Relaxed structures from a DFT study of F on O's site in amorphous In-Ga-Zn oxide (In:Ga:Zn = 1:2:1)

They can include metastable forms and reference structures, such as a clean host or a free molecule. Learned potentials proposed many of the starting structures, and made any amorphous part.

A periodic cell (FGa36In18O98Zn18, charge +1), relaxed in r2SCAN:
171
Lattice="12.8322 0 0 0 12.8322 0 0 0 12.8322" pbc="T T T"
Zn 2.15 2.334 0.016
Ga 2.213 12.155 0.011
Zn 7.495 1.473 0.06
O 6.693 7.973 0.197
O 11.815 8.959 0.336
O 9.502 7.071 0.42
O 8.742 10.164 0.431
O 10.6 12.553 0.635
O 4.51 0.15 0.732
O 5.835 10.337 0.689
Ga 10.053 2.757 0.822
O 7.702 12.52 0.762
O 4.179 8.095 0.856
O 6.311 2.709 0.979
O 1.639 3.809 1.022
O 4.359 5.272 1.034
O 12.288 5.74 0.963
O 1.457 7.701 1.184
O 2.889 10.756 1.172
O 11.805 2.413 1.28
In 12.453 0.297 1.357
O 1.668 0.722 1.36
Ga 7.359 9.392 1.385
O 7.333 5.533 1.519
Ga 12.744 4.01 1.569
Ga 4.594 11.342 1.602
Ga 9.224 11.732 1.617
In 5.6 6.827 1.925
Zn 5.023 1.602 1.989
Ga 2.275 9.216 1.999
Ga 7.266 3.808 2.121
Ga 11.847 9.434 2.098
Zn 3.195 4.236 2.246
O 8.943 2.972 2.302
Zn 8.876 6.569 2.256
O 10.577 10.681 2.648
O 7.403 8.034 2.718
In 0.348 6.618 2.843
O 3.662 2.521 2.943
O 0.673 9.775 2.873
O 7.612 10.608 2.93
O 8.815 0.196 3.03
O 11.47 7.879 3.039
Zn 2.188 1.286 3.112
O 12.471 4.64 3.337
O 2.173 5.453 3.409
O 4.807 11.099 3.42
O 12.317 12.824 3.424
O 3.234 8.698 3.5
O 5.932 0.789 3.673
Ga 9.18 1.801 3.84
O 6.536 3.748 3.787
O 4.953 6.226 3.807
Ga 7.282 12.275 3.757
O 9.642 5.981 3.903
F 0.638 2.331 4.045
Ga 7.608 9.195 4.2
Ga 11.271 11.444 4.198
Zn 3.131 6.867 4.357
O 10.691 2.582 4.538
Ga 10.398 7.562 4.505
Zn 10.819 4.554 4.553
Ga 4.394 9.556 4.629
O 2.355 0.298 4.741
Ga 11.905 1.213 4.787
Zn 0.635 9.271 4.827
In 1.217 4.279 4.912
Ga 5.939 5.158 4.89
In 4.317 12.592 4.857
Ga 6.189 2.216 5.039
O 0.862 7.308 4.956
O 9.157 8.835 5.02
O 10.399 12.795 5.123
O 8.007 1.885 5.275
O 6.119 9.096 5.277
O 11.863 10.266 5.438
O 7.484 11.699 5.478
O 12.394 4.931 6.034
O 3.852 7.986 5.984
O 4.159 10.806 5.986
O 5.624 3.735 6.074
O 6.658 6.391 6.079
O 5.08 1.099 6.215
O 11.102 7.483 6.184
O 2.04 2.802 6.323
O 2.714 5.384 6.296
O 12.693 0.906 6.405
Ga 1.706 0.964 6.368
O 9.446 4.415 6.576
Ga 12.725 6.728 6.582
O 1.374 9.779 6.629
In 9.193 12.187 6.649
Zn 8.94 2.624 6.844
Ga 5.573 7.725 6.772
Zn 9.74 8.793 6.946
Zn 6.723 10.558 6.88
Zn 8.21 5.792 7.117
Ga 2.811 7.03 7.226
Ga 2.798 10.72 7.207
Ga 2.819 3.975 7.469
Zn 11.126 4.469 7.507
O 2.466 12.519 7.482
O 8.664 10.389 7.638
In 12.486 10.39 7.585
O 9.311 1.056 7.874
Ga 5.912 3.623 7.888
Ga 5.253 0.62 8.005
O 1.157 7.097 7.966
O 10.982 11.799 7.995
O 8.726 7.422 8.078
O 6.251 8.933 8.07
O 4.384 6.854 8.219
O 6.108 11.85 8.247
O 6.556 1.944 8.33
In 11.675 0.863 8.382
O 4.227 3.614 8.546
O 7.051 4.879 8.498
O 11.696 6.006 8.541
O 11.126 9.089 8.546
O 11.598 2.977 8.597
O 3.37 10.024 8.829
O 0.903 1.386 8.942
O 1.794 4.306 9.077
Zn 5.234 10.447 9.24
Ga 7.544 8.267 9.287
O 4.107 0.705 9.437
In 9.831 10.606 9.419
Ga 0.468 3.036 9.452
In 10.369 7.287 9.519
O 0.579 11.287 9.457
In 7.99 1.134 9.615
In 2.167 12.724 9.648
O 8.865 3.02 9.791
In 0.45 5.914 9.884
Ga 4.773 6.936 9.993
Ga 7.921 4.553 10.065
Zn 3.488 3.966 10.298
O 6.545 7.19 10.372
O 8.98 8.859 10.424
O 11.262 1.014 10.525
Ga 2.649 9.669 10.524
O 9.148 5.866 10.555
O 8.793 12.207 10.554
In 10.689 3.072 10.768
O 12.626 3.975 10.876
O 6.111 10.06 10.907
O 3.929 8.362 11.012
O 4.127 5.617 11.067
O 6.572 0.72 11.242
O 0.977 9.249 11.227
Ga 12.77 10.817 11.157
O 10.936 10.879 11.206
O 11.675 7.008 11.274
O 3.02 11.319 11.252
In 4.511 0.945 11.471
O 1.442 6.613 11.526
O 2.331 0.858 11.645
O 6.959 4.57 11.628
Ga 10.284 12.793 11.663
O 3.95 2.936 11.872
In 7.199 11.488 11.902
In 7.774 6.437 12.137
O 9.35 1.733 12.281
Ga 5.248 8.966 12.277
Zn 10.054 9.117 12.289
Ga 0.305 7.864 12.365
Zn 5.328 4.149 12.526
O 10.214 4.238 12.547
Ga 10.875 5.956 12.632
In 3.087 6.55 12.725
O 0.401 11.781 12.653

A periodic cell (FGa36In18O98Zn18, charge +1), relaxed in HSE06:
171
Lattice="12.8322 0 0 0 12.8322 0 0 0 12.8322" pbc="T T T"
Zn 2.166 2.321 0.03
Ga 2.202 12.151 0.005
Zn 7.499 1.461 0.056
O 6.72 7.981 0.186
O 11.811 8.963 0.347
O 9.498 7.041 0.429
O 8.747 10.16 0.449
O 10.609 12.545 0.628
O 4.519 0.137 0.726
O 5.83 10.325 0.7
O 7.711 12.506 0.75
Ga 10.057 2.764 0.819
O 4.216 8.057 0.823
O 6.323 2.703 0.982
O 1.627 3.79 1.029
O 4.344 5.271 1.016
O 12.285 5.728 0.984
O 1.448 7.727 1.196
O 2.88 10.748 1.163
O 11.799 2.412 1.294
In 12.449 0.297 1.361
O 1.654 0.706 1.36
Ga 7.355 9.395 1.389
O 7.316 5.521 1.533
Ga 12.744 4.002 1.584
Ga 4.585 11.331 1.598
Ga 9.231 11.731 1.608
In 5.599 6.81 1.911
Zn 5.04 1.583 1.991
Ga 2.231 9.246 2.025
Ga 7.264 3.8 2.13
Ga 11.836 9.431 2.107
Zn 3.185 4.24 2.238
O 8.942 2.967 2.294
Zn 8.854 6.562 2.261
O 7.387 8.031 2.712
O 10.575 10.684 2.653
In 0.35 6.612 2.842
O 3.661 2.512 2.903
O 0.649 9.813 2.888
O 7.597 10.598 2.949
O 8.816 0.189 3.023
Zn 2.186 1.294 3.106
O 11.488 7.883 3.056
O 12.481 4.641 3.347
O 12.304 -0.001 3.422
O 2.167 5.448 3.419
O 4.777 11.106 3.417
O 3.241 8.703 3.478
O 5.94 0.771 3.686
Ga 9.182 1.796 3.825
O 6.532 3.735 3.791
O 4.961 6.204 3.789
Ga 7.298 12.267 3.771
O 9.659 5.982 3.895
F 0.639 2.336 4.054
Ga 7.598 9.174 4.197
Ga 11.268 11.45 4.197
Zn 3.146 6.872 4.333
O 10.687 2.575 4.532
Ga 10.403 7.556 4.508
Zn 10.827 4.55 4.551
Ga 4.384 9.563 4.62
O 2.373 0.317 4.741
Ga 11.9 1.212 4.792
Zn 0.609 9.283 4.842
In 1.222 4.285 4.92
Ga 5.935 5.145 4.889
O 0.87 7.323 4.936
In 4.318 12.586 4.864
Ga 6.198 2.201 5.043
O 9.14 8.803 5.021
O 10.398 12.796 5.126
O 8.016 1.887 5.26
O 6.108 9.102 5.271
O 11.842 10.283 5.451
O 7.506 11.713 5.492
O 12.412 4.947 6.037
O 3.85 7.975 5.969
O 4.119 10.804 5.97
O 5.647 3.72 6.075
O 6.642 6.382 6.077
O 5.09 1.083 6.218
O 11.126 7.489 6.178
O 2.027 2.805 6.331
O 2.715 5.375 6.3
O 12.692 0.913 6.407
Ga 1.703 0.965 6.359
O 9.462 4.417 6.588
Ga 12.754 6.744 6.553
O 1.349 9.807 6.641
In 9.209 12.195 6.656
Zn 8.963 2.621 6.815
Ga 5.569 7.73 6.759
Zn 9.75 8.789 6.945
Zn 6.751 10.56 6.886
Zn 8.199 5.782 7.118
Ga 2.817 7.023 7.215
Ga 2.783 10.731 7.213
Ga 2.806 3.974 7.475
Zn 11.144 4.496 7.515
O 2.455 12.53 7.485
O 8.688 10.403 7.637
In 12.475 10.399 7.599
O 9.3 1.059 7.875
Ga 5.91 3.605 7.89
O 1.162 7.09 7.947
Ga 5.251 0.604 8.011
O 10.989 11.814 8.009
O 8.745 7.411 8.076
O 6.272 8.925 8.059
O 4.384 6.879 8.211
O 6.085 11.831 8.235
In 11.681 0.869 8.389
O 6.541 1.93 8.356
O 4.224 3.618 8.534
O 7.059 4.849 8.5
O 11.597 2.975 8.588
O 11.7 6.007 8.587
O 11.124 9.099 8.55
O 3.36 10.027 8.826
O 0.886 1.379 8.973
O 1.786 4.303 9.079
Zn 5.233 10.425 9.236
Ga 7.56 8.249 9.271
O 4.106 0.684 9.444
Ga 0.461 3.04 9.44
In 9.833 10.611 9.417
In 10.377 7.293 9.528
O 0.582 11.29 9.458
In 7.996 1.144 9.618
In 2.164 12.728 9.652
O 8.859 3.019 9.832
In 0.448 5.905 9.906
Ga 4.772 6.955 9.982
Ga 7.921 4.558 10.075
Zn 3.507 3.975 10.292
O 6.54 7.21 10.364
O 8.985 8.865 10.408
O 11.246 1.023 10.522
O 9.13 5.886 10.548
Ga 2.644 9.674 10.521
O 8.792 12.213 10.553
In 10.695 3.069 10.766
O 12.621 3.972 10.863
O 6.1 10.086 10.923
O 4.109 5.64 11.041
O 3.936 8.381 11.001
O 6.57 0.715 11.239
O 0.971 9.253 11.224
Ga 12.773 10.825 11.152
O 10.938 10.885 11.195
O 2.993 11.321 11.245
O 11.673 7.011 11.293
In 4.512 0.942 11.467
O 1.435 6.617 11.541
O 6.949 4.605 11.627
O 2.348 0.853 11.651
Ga 10.279 12.8 11.663
O 3.967 2.929 11.857
In 7.196 11.497 11.896
In 7.781 6.454 12.128
O 9.357 1.729 12.297
Ga 5.267 8.96 12.272
Zn 10.062 9.145 12.284
Ga 0.306 7.879 12.371
Zn 5.337 4.135 12.541
O 10.238 4.231 12.536
Ga 10.884 5.955 12.647
O 0.392 11.792 12.645
In 3.1 6.561 12.701

A periodic cell (FGa36In18O98Zn18, charge -1), relaxed in r2SCAN:
171
Lattice="12.8322 0 0 0 12.8322 0 0 0 12.8322" pbc="T T T"
Ga 2.189 12.158 0.04
Zn 7.565 1.379 0.105
O 6.521 7.901 0.215
Ga 0.041 3.944 0.309
Zn 2.547 2.291 0.35
O 11.891 9.107 0.397
O 8.739 10.037 0.389
O 1.836 4.138 0.54
O 9.336 7.045 0.513
O 10.594 12.441 0.611
O 4.564 0.1 0.733
O 5.799 10.249 0.73
O 3.95 8.044 0.797
O 7.708 12.402 0.766
Ga 10.099 2.815 0.865
O 12.158 5.557 0.925
O 6.352 2.647 0.952
O 4.356 5.263 1.007
O 11.91 2.466 1.053
O 1.363 7.571 1.131
O 2.892 10.724 1.168
In 12.413 0.332 1.32
O 1.613 0.695 1.421
Ga 7.332 9.303 1.358
O 7.185 5.479 1.497
Ga 4.589 11.313 1.605
Ga 9.237 11.605 1.626
In 5.438 6.839 1.942
Ga 2.394 9.042 1.91
Zn 5.08 1.55 1.983
Ga 7.247 3.766 2.127
Zn 3.146 4.338 2.25
Ga 11.931 9.406 2.181
O 3.438 2.466 2.285
O 8.909 2.923 2.272
Zn 8.681 6.517 2.28
In 0.236 6.399 2.747
O 7.258 7.979 2.726
O 10.66 10.682 2.674
O 0.804 9.699 2.849
O 7.75 10.498 2.895
O 8.765 0.097 2.994
O 11.468 7.797 2.981
Zn 1.905 1.518 3.197
O 12.36 0.093 3.432
O 1.945 5.266 3.38
O 3.434 8.613 3.406
O 5.032 11.131 3.394
O 5.97 0.84 3.635
Ga 7.193 12.156 3.654
Ga 9.26 1.648 3.798
O 6.444 3.706 3.757
O 4.779 6.079 3.785
O 9.365 5.943 3.926
O 10.825 2.55 4.063
O 12.127 5.234 4.213
Ga 7.709 9.092 4.189
Ga 11.34 11.528 4.181
Zn 2.977 6.694 4.411
Ga 10.477 7.329 4.47
O 2.466 0.394 4.649
Zn 10.404 4.414 4.575
Ga 4.469 9.488 4.63
In 0.83 3.749 4.655
O 1.102 7.415 4.84
Zn 0.73 9.349 4.794
In 4.383 12.602 4.802
Ga 11.938 1.282 4.929
Ga 5.848 5.119 4.898
O 9.258 8.673 4.983
O 10.4 0.045 5.077
Ga 6.319 2.194 5.068
O 8.152 1.974 5.252
O 6.235 9.125 5.279
O 11.87 10.277 5.382
O 7.448 11.773 5.422
O 4.186 10.821 5.897
O 6.67 6.378 6.008
O 3.98 8.1 5.984
O 5.733 3.695 6.081
O 11.272 7.281 6.123
O 5.191 1.06 6.183
Ga 0.144 6.562 6.191
Ga 1.861 0.923 6.346
O 2.177 2.712 6.33
O 3.011 5.515 6.267
O 0.069 0.53 6.373
F 11.101 2.235 6.585
O 9.647 4.467 6.555
O 0.337 4.764 6.629
O 1.398 9.964 6.557
In 9.165 12.263 6.595
Ga 5.674 7.753 6.757
Zn 6.772 10.603 6.846
Zn 9.076 2.655 6.892
Zn 9.874 8.744 6.866
Zn 8.252 5.754 7.027
Ga 2.974 7.107 7.194
Ga 2.877 10.763 7.183
Ga 2.54 4.121 7.383
Zn 11.4 4.484 7.523
O 8.724 10.405 7.495
In 12.484 10.535 7.489
O 2.72 12.581 7.504
O 1.26 7.256 7.795
O 9.071 1.027 7.904
Ga 5.793 3.657 7.909
Ga 5.155 0.606 7.993
O 8.775 7.386 8.003
O 6.333 8.972 8.047
O 10.967 11.915 7.957
O 4.494 6.958 8.236
O 6.082 11.856 8.238
In 11.762 0.968 8.337
O 4.075 3.796 8.442
O 7.091 4.84 8.412
O 11.15 9.128 8.433
O 6.343 1.988 8.471
O 11.682 5.918 8.85
O 3.398 9.992 8.778
O 11.624 3.092 8.912
O 0.929 1.475 9.028
O 1.716 4.359 9.201
Ga 7.576 8.204 9.223
Zn 5.264 10.409 9.223
In 9.825 10.634 9.317
O 0.604 11.348 9.39
O 4.104 0.711 9.496
In 0.72 6.227 9.534
In 10.362 7.315 9.525
In 7.855 1.091 9.602
Ga 0.482 3.076 9.727
In 2.173 12.787 9.699
O 8.769 2.975 9.829
Ga 7.903 4.562 10.025
Ga 4.748 6.962 10.026
Zn 3.558 3.919 10.263
O 6.533 7.203 10.348
O 8.948 8.904 10.309
O 11.213 0.911 10.471
Ga 2.626 9.688 10.458
O 8.771 12.146 10.549
O 9.069 5.918 10.559
In 10.577 2.936 10.819
O 3.968 5.659 11.015
O 3.872 8.386 10.966
O 5.998 10.064 10.956
O 0.928 9.236 11.109
O 10.946 10.815 11.128
Ga 12.782 10.855 11.082
O 2.95 11.311 11.231
O 6.606 0.647 11.292
O 12.605 3.597 11.339
In 4.563 0.906 11.499
O 6.871 4.596 11.543
O 1.202 6.571 11.47
O 11.377 7.308 11.468
Ga 10.278 12.704 11.639
O 2.422 0.878 11.759
O 4.081 2.918 11.818
In 7.224 11.395 11.89
In 7.667 6.429 12.131
Zn 10.168 9.105 12.244
O 9.407 1.702 12.35
Ga 0.22 7.934 12.333
Ga 5.105 8.953 12.304
O 10.109 4.26 12.514
Zn 5.377 4.097 12.597
O 0.386 11.834 12.57
Ga 10.703 6.008 12.656
In 2.849 6.287 12.725

A periodic cell (FGa36In18O98Zn18, charge -1), relaxed in HSE06:
171
Lattice="12.8322 0 0 0 12.8322 0 0 0 12.8322" pbc="T T T"
Ga 2.174 12.16 0.039
Zn 7.575 1.373 0.102
O 6.526 7.909 0.216
Ga 0.036 3.94 0.3
Zn 2.554 2.284 0.354
O 11.896 9.109 0.396
O 8.744 10.031 0.403
O 1.825 4.12 0.528
O 9.322 7.013 0.51
O 10.61 12.438 0.603
O 4.58 0.09 0.735
O 5.793 10.252 0.741
O 3.963 8.039 0.795
O 7.733 12.393 0.752
Ga 10.102 2.827 0.853
O 12.162 5.56 0.901
O 6.372 2.642 0.967
O 4.336 5.278 0.991
O 11.905 2.469 1.057
O 1.363 7.585 1.113
O 2.88 10.715 1.148
In 12.412 0.342 1.329
O 1.604 0.686 1.429
Ga 7.323 9.32 1.362
O 7.157 5.474 1.526
Ga 4.568 11.305 1.607
Ga 9.254 11.604 1.61
In 5.432 6.83 1.937
Ga 2.378 9.049 1.916
Zn 5.087 1.539 1.985
Ga 7.244 3.765 2.147
Zn 3.117 4.338 2.223
Ga 11.935 9.405 2.176
O 3.448 2.469 2.269
O 8.924 2.949 2.271
Zn 8.652 6.523 2.282
In 0.225 6.392 2.721
O 7.249 8.001 2.721
O 10.659 10.675 2.669
O 0.798 9.705 2.853
O 7.729 10.521 2.907
O 8.802 0.118 2.974
O 11.485 7.801 2.982
Zn 1.914 1.536 3.2
O 12.341 0.087 3.432
O 1.938 5.296 3.354
O 3.413 8.599 3.402
O 4.939 11.094 3.399
O 5.979 0.802 3.638
Ga 7.26 12.189 3.676
Ga 9.266 1.679 3.777
O 6.427 3.685 3.766
O 4.792 6.074 3.78
O 9.372 5.957 3.917
O 10.831 2.543 4.101
O 12.124 5.22 4.156
Ga 7.697 9.106 4.186
Ga 11.334 11.514 4.177
Zn 2.974 6.705 4.388
Ga 10.474 7.342 4.458
In 0.82 3.773 4.649
Zn 10.412 4.432 4.586
Ga 4.451 9.492 4.616
O 2.499 0.414 4.65
Zn 0.725 9.345 4.805
In 4.391 12.576 4.809
Ga 11.919 1.25 4.944
Ga 5.835 5.107 4.905
O 1.104 7.419 4.865
O 9.248 8.677 4.971
O 10.4 0.011 5.089
Ga 6.314 2.178 5.071
O 8.147 1.973 5.222
O 6.222 9.126 5.272
O 11.87 10.28 5.388
O 7.482 11.767 5.429
O 4.162 10.806 5.9
O 6.652 6.362 6.021
O 3.976 8.086 5.969
O 5.743 3.68 6.09
O 11.269 7.284 6.107
O 5.2 1.038 6.181
Ga 0.143 6.578 6.204
Ga 1.874 0.926 6.335
O 3.006 5.5 6.278
O 0.083 0.542 6.375
O 2.167 2.712 6.365
F 11.072 2.172 6.619
O 9.646 4.453 6.557
O 0.29 4.778 6.598
O 1.382 9.983 6.576
In 9.181 12.259 6.614
Ga 5.666 7.757 6.743
Zn 6.786 10.598 6.847
Zn 9.073 2.633 6.868
Zn 9.875 8.739 6.859
Zn 8.246 5.742 7.036
Ga 2.973 7.098 7.18
Ga 2.867 10.77 7.193
Ga 2.586 4.105 7.395
Zn 11.393 4.489 7.538
O 8.74 10.408 7.504
In 12.473 10.538 7.492
O 2.719 12.587 7.505
O 1.267 7.243 7.801
O 8.998 1.014 7.894
Ga 5.81 3.64 7.917
Ga 5.159 0.587 7.996
O 8.79 7.375 8.004
O 6.345 8.959 8.037
O 10.972 11.928 7.97
O 4.482 6.981 8.233
O 6.066 11.833 8.222
In 11.81 0.953 8.354
O 7.112 4.809 8.428
O 11.149 9.136 8.431
O 6.324 1.972 8.495
O 4.101 3.805 8.461
O 3.389 9.999 8.786
O 11.635 3.081 8.912
O 11.69 5.926 8.87
O 0.937 1.467 9.067
O 1.72 4.357 9.192
Ga 7.589 8.196 9.206
Zn 5.265 10.395 9.225
In 9.829 10.634 9.317
O 0.593 11.369 9.385
O 4.117 0.666 9.509
In 0.733 6.218 9.527
In 10.368 7.32 9.527
In 7.853 1.096 9.612
Ga 0.488 3.08 9.724
In 2.183 12.781 9.703
O 8.765 2.965 9.874
Ga 7.913 4.559 10.048
Ga 4.746 6.987 10.018
Zn 3.578 3.944 10.279
O 6.53 7.225 10.337
O 8.954 8.905 10.29
O 11.201 0.905 10.462
Ga 2.621 9.691 10.461
O 9.062 5.935 10.556
O 8.771 12.145 10.553
In 10.591 2.916 10.814
O 3.952 5.694 11.002
O 3.881 8.407 10.97
O 5.99 10.09 10.974
O 0.92 9.247 11.098
O 10.95 10.818 11.117
Ga 12.787 10.87 11.075
O 2.914 11.315 11.227
O 6.607 0.645 11.294
O 12.609 3.575 11.336
In 4.569 0.907 11.501
O 1.209 6.59 11.453
O 11.366 7.319 11.472
O 6.869 4.635 11.554
Ga 10.28 12.7 11.637
O 2.446 0.875 11.771
O 4.111 2.916 11.81
In 7.225 11.406 11.886
In 7.665 6.462 12.112
Zn 10.179 9.125 12.239
Ga 0.218 7.943 12.319
Ga 5.112 8.96 12.312
O 9.42 1.7 12.36
O 10.136 4.253 12.49
Zn 5.391 4.093 12.621
Ga 10.699 6.008 12.645
O 0.375 11.856 12.559
In 2.858 6.323 12.712
